Relaxed surfaces of CaPd3O4 (Pm-3n)

Miller indices refer to the conventional cell with roughly a = 5.7 Å. A slab's termination, or an adsorbate's site, needn't be the most stable one. Unless it was free, the lattice is the bulk crystal's, which may come from another functional.

A (211) slab with Ca4O8 beyond the crystal's formula (Ca12O40Pd24), relaxed in r2SCAN:
76
Lattice="8.1489 0 0 0 9.9803 0 0 0 26.7819" pbc="T T F"
O 0.207 2.661 7.605
O 7.942 7.651 7.605
Ca 8.072 0.182 7.769
Ca 0.077 5.172 7.769
O 2.028 0.832 8.745
O 6.121 5.822 8.745
O 6.182 0.874 8.806
O 1.967 5.865 8.806
Pd 1.038 2.498 9.316
Pd 7.111 7.488 9.316
Ca 4.151 1.519 9.657
Ca 3.998 6.509 9.657
O 4.138 4.075 9.896
O 0.021 4.186 9.942
O 4.011 9.065 9.896
O 8.127 9.176 9.942
Pd 6.117 4.21 9.959
Pd 2.031 9.2 9.959
Pd 7.127 0.861 10.494
Pd 1.022 5.851 10.494
O 2.045 2.486 11.09
O 6.145 2.521 11.082
O 2.004 7.511 11.082
O 6.104 7.476 11.09
Pd 3.108 4.127 11.608
Pd 5.041 9.117 11.608
Pd 2.057 0.842 12.245
O 4.076 0.833 12.16
Ca 0.009 3.348 12.226
O 4.073 5.823 12.16
Pd 6.091 5.832 12.245
Ca 8.14 8.338 12.226
O 0.024 0.862 12.273
O 8.125 5.853 12.273
Pd 5.086 2.487 12.781
Pd 3.062 7.477 12.781
O 6.104 4.146 13.407
O 2.029 4.171 13.375
O 2.045 9.136 13.407
O 6.12 9.161 13.375
Pd 7.137 0.84 14.001
Pd 1.012 5.83 14.001
Pd 2.017 2.485 14.537
O 4.051 2.464 14.509
O 4.098 7.454 14.509
Pd 6.132 7.475 14.537
O 8.148 2.494 14.622
Ca 4.083 4.969 14.556
O 0.001 7.484 14.622
Ca 4.066 9.96 14.556
Pd 7.182 4.19 15.174
Pd 0.967 9.18 15.174
O 2.03 0.841 15.692
O 6.079 0.806 15.7
O 2.07 5.796 15.7
O 6.119 5.831 15.692
Pd 5.097 2.466 16.288
Pd 3.052 7.456 16.288
Pd 2.043 4.107 16.823
O 4.096 4.131 16.84
O 4.053 9.121 16.84
Pd 6.106 9.097 16.823
O 0.063 4.242 16.886
O 8.086 9.232 16.886
Ca 8.072 1.808 17.125
Ca 0.077 6.798 17.125
Pd 3.036 0.829 17.466
Pd 5.113 5.819 17.466
O 2.047 2.495 18.037
O 6.042 2.452 17.975
O 2.107 7.442 17.975
O 6.102 7.485 18.037
Ca 4.151 3.145 19.013
Ca 3.998 8.135 19.013
O 3.867 0.666 19.177
O 4.282 5.656 19.177

A (211) slab with Ca3PdO8 beyond the crystal's formula (Ca12O44Pd28), relaxed in r2SCAN:
84
Lattice="8.1489 0 0 0 9.9803 0 0 0 29.1343" pbc="T T F"
O 2.132 7.827 7.773
O 8.03 1.023 8.772
O 8.088 5.815 8.761
Ca 0.299 8.758 8.753
Ca 0.018 3.284 8.89
O 4.217 5.948 8.9
Pd 6.166 5.916 8.917
Pd 3.127 7.484 9.269
O 1.945 4.082 9.925
O 6.179 4.155 9.897
O 6.162 9.171 9.873
O 2.187 9.15 10.026
Pd 7.126 0.832 10.489
Pd 0.99 5.78 10.452
Ca 4.035 4.745 10.834
Ca 4.13 0.041 10.948
O 0.052 7.513 11.041
O 3.997 2.411 11.1
O 8.104 2.506 11.138
O 4.143 7.562 11.074
Pd 6.164 7.575 11.073
Pd 1.995 2.504 11.157
Pd 7.118 4.199 11.649
Pd 1.082 9.124 11.676
O 2.067 5.814 12.21
O 6.135 5.868 12.223
O 2.01 0.826 12.294
O 6.091 0.824 12.27
Pd 5.038 2.479 12.814
Pd 3.096 7.473 12.792
Ca 8.128 1.667 13.402
Pd 2.04 4.178 13.409
O 4.064 4.159 13.383
O 8.143 4.183 13.426
Ca 0.017 6.659 13.372
O 8.128 9.147 13.404
O 4.074 9.154 13.393
Pd 6.098 9.151 13.414
Pd 3.059 0.834 13.996
Pd 5.094 5.817 13.952
O 2.039 7.47 14.542
O 2.035 2.51 14.592
O 6.109 2.514 14.571
O 6.115 7.466 14.564
Pd 1.016 9.147 15.139
Pd 7.13 4.164 15.183
O 0.001 0.826 15.742
O 4.095 0.833 15.731
Pd 6.126 0.829 15.721
Pd 2.034 5.802 15.725
O 4.081 5.797 15.708
Ca 4.096 8.313 15.733
Ca 4.057 3.321 15.762
O 0.01 5.822 15.751
Pd 0.979 2.507 16.342
Pd 7.185 7.501 16.32
O 2.064 9.154 16.84
O 6.088 4.113 16.912
O 2.008 4.167 16.925
O 6.132 9.157 16.864
Pd 2.993 0.856 17.458
Pd 5.105 5.781 17.485
Pd 2.08 7.476 17.977
O 4.12 7.474 17.996
O 0.078 7.569 18.034
Pd 6.06 2.405 18.061
O 8.08 2.418 18.061
O 4.022 2.467 18.094
Ca 8.094 9.939 18.186
Ca 0.039 5.235 18.3
Pd 5.097 9.148 18.645
Pd 3.084 4.2 18.682
O 1.888 0.83 19.108
O 6.044 5.825 19.237
O 2.129 5.899 19.209
O 6.062 0.81 19.261
Pd 0.948 2.497 19.865
O 8.007 4.032 20.234
Pd 6.057 4.065 20.217
Ca 4.057 6.696 20.245
Ca 3.776 1.222 20.381
O 4.135 4.166 20.374
O 4.194 8.957 20.362
O 1.943 2.154 21.361

A (211) slab with Ca3PdO6 beyond the crystal's formula (Ca12O42Pd28), relaxed in r2SCAN:
82
Lattice="8.1489 0 0 0 9.9803 0 0 0 26.7819" pbc="T T F"
O 0.02 2.614 7.532
O 4.242 2.567 7.607
O 7.999 7.657 7.574
Pd 6.19 2.613 7.714
Ca 0.088 5.407 7.73
Ca 0.026 9.93 7.722
Pd 3.182 4.051 8.239
O 1.955 0.766 8.717
O 6.231 0.855 8.696
O 2.141 5.719 8.733
O 6.12 5.851 8.709
Pd 1.024 2.486 9.255
Pd 7.089 7.512 9.313
Ca 4.067 1.383 9.587
Ca 4.083 6.694 9.777
O 0.053 4.186 9.87
Pd 6.167 4.238 9.916
O 4.005 9.059 9.901
O 4.167 4.26 9.976
Pd 2.003 9.161 9.958
O 8.108 9.165 9.951
Pd 7.135 0.883 10.468
Pd 1.093 5.795 10.468
O 2.056 2.496 11.044
O 6.151 2.542 11.053
O 2.046 7.469 11.078
O 6.072 7.476 11.094
Pd 5.033 9.135 11.631
Pd 3.089 4.142 11.658
O 4.067 0.84 12.191
Pd 2.044 0.854 12.22
O 8.144 0.855 12.249
Ca 0.023 3.33 12.211
O 0 5.826 12.216
Pd 6.106 5.824 12.243
Ca 8.129 8.318 12.201
O 4.078 5.816 12.251
Pd 5.099 2.489 12.779
Pd 3.06 7.48 12.816
O 2.037 4.147 13.395
O 6.124 4.14 13.395
O 2.038 9.16 13.387
O 6.099 9.167 13.387
Pd 7.124 0.837 14.003
Pd 1.014 5.827 13.966
O 4.079 2.472 14.533
Pd 6.117 7.483 14.538
O 8.145 7.491 14.531
O 0.007 2.487 14.591
Pd 2.03 2.473 14.562
Ca 4.094 4.989 14.581
O 4.075 7.481 14.566
Ca 4.052 9.977 14.571
Pd 0.985 9.165 15.124
Pd 7.19 4.173 15.151
O 2.018 0.831 15.738
O 6.073 0.785 15.728
O 2.029 5.838 15.704
O 6.151 5.831 15.688
Pd 5.088 2.444 16.314
Pd 2.982 7.512 16.314
Pd 2.071 4.146 16.824
O 4.115 4.142 16.831
O 8.057 9.047 16.806
O 0.069 4.248 16.881
O 4.021 9.122 16.912
Pd 6.056 9.069 16.866
Ca 8.14 6.613 17.005
Ca 0.007 1.944 17.195
Pd 3.05 0.841 17.527
Pd 5.135 5.795 17.469
O 1.934 7.589 18.049
O 5.992 2.472 18.086
O 2.12 2.561 18.065
O 6.103 7.456 18.072
Pd 0.892 9.256 18.543
Pd 6.033 0.714 19.068
Ca 4.049 3.377 19.06
Ca 3.986 7.9 19.052
O 4.055 0.713 19.25
O 7.982 0.76 19.175
O 4.224 5.65 19.208

A (211) slab with O2 beyond the crystal's formula (Ca10O42Pd30), relaxed in r2SCAN:
82
Lattice="8.1489 0 0 0 9.9803 0 0 0 29.1343" pbc="T T F"
O 0.877 0.045 8.675
O 2.025 4.242 8.859
O 6.063 9.179 8.874
Pd 7.265 0.653 9.365
Pd 0.928 5.747 9.397
Ca 4.088 0.008 9.814
O 4.045 2.544 9.859
Pd 2.012 2.567 9.922
Ca 3.942 5.003 9.883
O 4.053 7.489 9.858
Pd 6.087 7.5 9.893
O 0.004 2.417 9.977
O 8.098 7.426 9.99
Pd 7.09 4.049 10.414
Pd 0.961 9.133 10.408
O 2.058 0.804 11.009
O 6.02 0.869 11.031
O 6.041 5.728 10.952
O 2.025 5.841 11.112
Pd 5.042 2.52 11.599
Pd 3.071 7.511 11.606
Ca 8.147 1.64 12.212
O 4.056 4.17 12.228
Ca 8.115 6.636 12.222
O 4.084 9.166 12.196
Pd 6.11 9.172 12.222
O 0.013 4.145 12.267
Pd 2.023 4.17 12.27
O 0.022 9.106 12.299
Pd 3.051 0.823 12.785
Pd 5.088 5.812 12.764
O 2.042 2.48 13.396
O 6.1 2.5 13.386
O 2.051 7.495 13.407
O 6.095 7.484 13.356
Pd 7.136 4.157 13.986
Pd 1.018 9.136 14.022
O 4.06 0.824 14.571
Pd 6.101 0.831 14.563
O 8.14 0.83 14.573
Ca 4.074 3.327 14.567
O 0.009 5.823 14.562
Pd 2.048 5.823 14.571
O 4.089 5.83 14.563
Ca 4.074 8.317 14.567
Pd 1.013 2.497 15.148
Pd 7.131 7.498 15.112
O 2.049 4.154 15.749
O 6.107 4.173 15.739
O 6.098 9.139 15.727
O 2.054 9.15 15.778
Pd 5.098 5.83 16.349
Pd 3.061 0.841 16.37
O 8.127 7.528 16.836
Ca 0.034 0.017 16.912
O 4.093 2.483 16.907
Pd 6.126 2.483 16.864
O 8.136 2.508 16.868
Ca 0.002 5.013 16.923
Pd 2.039 7.462 16.912
O 4.065 7.468 16.938
Pd 3.107 4.133 17.535
Pd 5.078 9.122 17.529
O 6.124 0.812 18.022
O 2.128 5.785 18.104
O 6.09 5.85 18.125
O 2.108 0.925 18.182
Pd 1.058 2.604 18.721
Pd 7.188 7.501 18.727
O 0.051 9.208 19.144
Pd 6.136 4.086 19.213
O 8.145 4.237 19.157
Pd 2.062 9.133 19.241
Ca 4.207 1.65 19.252
O 4.104 4.109 19.275
Ca 4.061 6.646 19.32
O 4.096 9.145 19.276
Pd 7.221 0.906 19.737
Pd 0.884 6.001 19.769
O 6.124 2.412 20.275
O 2.085 7.455 20.26
O 7.272 6.609 20.459

A (211) slab with O2 beyond the crystal's formula (Ca10O42Pd30), relaxed in r2SCAN:
82
Lattice="8.1489 0 0 0 9.9803 0 0 0 26.7819" pbc="T T F"
O 1.877 9.517 7.638
O 2.046 4.239 7.683
O 6.068 9.196 7.702
Pd 7.158 0.727 8.222
Pd 0.961 5.755 8.23
Ca 3.96 9.901 8.5
O 4.049 2.534 8.693
Ca 3.968 4.998 8.709
O 4.11 7.445 8.72
Pd 6.126 7.52 8.743
O -0.001 2.424 8.778
Pd 2.021 2.563 8.752
O 8.148 7.452 8.801
Pd 7.112 4.058 9.245
Pd 1.01 9.15 9.252
O 6.088 5.742 9.798
O 2.016 0.848 9.909
O 6.084 0.85 9.927
O 2.048 5.834 9.944
Pd 5.053 2.507 10.421
Pd 3.098 7.499 10.447
Ca 0.006 1.652 11.044
O 4.071 4.162 11.04
Ca 8.13 6.656 11.042
O 4.08 9.162 11.039
O 0.025 4.152 11.096
Pd 2.038 4.167 11.095
O 8.135 9.133 11.075
Pd 6.1 9.159 11.066
Pd 3.061 0.83 11.627
Pd 5.102 5.806 11.595
O 2.06 2.49 12.235
O 6.098 2.502 12.215
O 2.039 7.495 12.224
O 6.103 7.474 12.21
Pd 7.137 4.155 12.809
Pd 1.01 9.146 12.815
O 4.072 0.825 13.407
Pd 6.108 0.83 13.389
O 8.142 0.833 13.389
Ca 4.074 3.327 13.391
O 0.007 5.82 13.393
Pd 2.041 5.824 13.393
O 4.077 5.829 13.375
Ca 4.074 8.317 13.391
Pd 1.012 2.499 13.973
Pd 7.139 7.488 13.967
O 6.089 4.163 14.547
O 2.051 4.152 14.567
O 6.11 9.139 14.558
O 2.046 9.16 14.572
Pd 3.047 0.848 15.186
Pd 5.088 5.823 15.155
O 4.078 2.491 15.742
Pd 6.111 2.487 15.687
O 8.123 2.501 15.686
Ca 8.143 5.002 15.737
O 0.014 7.501 15.707
Pd 2.049 7.475 15.716
O 4.069 7.472 15.743
Ca 0.018 9.978 15.74
Pd 5.051 9.135 16.335
Pd 3.096 4.147 16.361
O 6.101 0.82 16.838
O 2.065 5.803 16.855
O 6.133 5.806 16.873
O 2.061 0.912 16.983
Pd 1.037 2.596 17.537
Pd 7.139 7.484 17.53
Pd 6.128 4.091 18.03
O 0.001 4.23 18.004
Pd 2.023 9.114 18.039
O 0.001 9.182 17.981
Ca 4.181 1.656 18.073
O 4.1 4.12 18.089
O 4.039 9.189 18.062
Ca 4.189 6.733 18.282
Pd 7.188 0.899 18.552
Pd 0.991 5.926 18.56
O 6.103 2.414 19.099
O 6.272 7.117 19.144
O 2.081 7.438 19.079
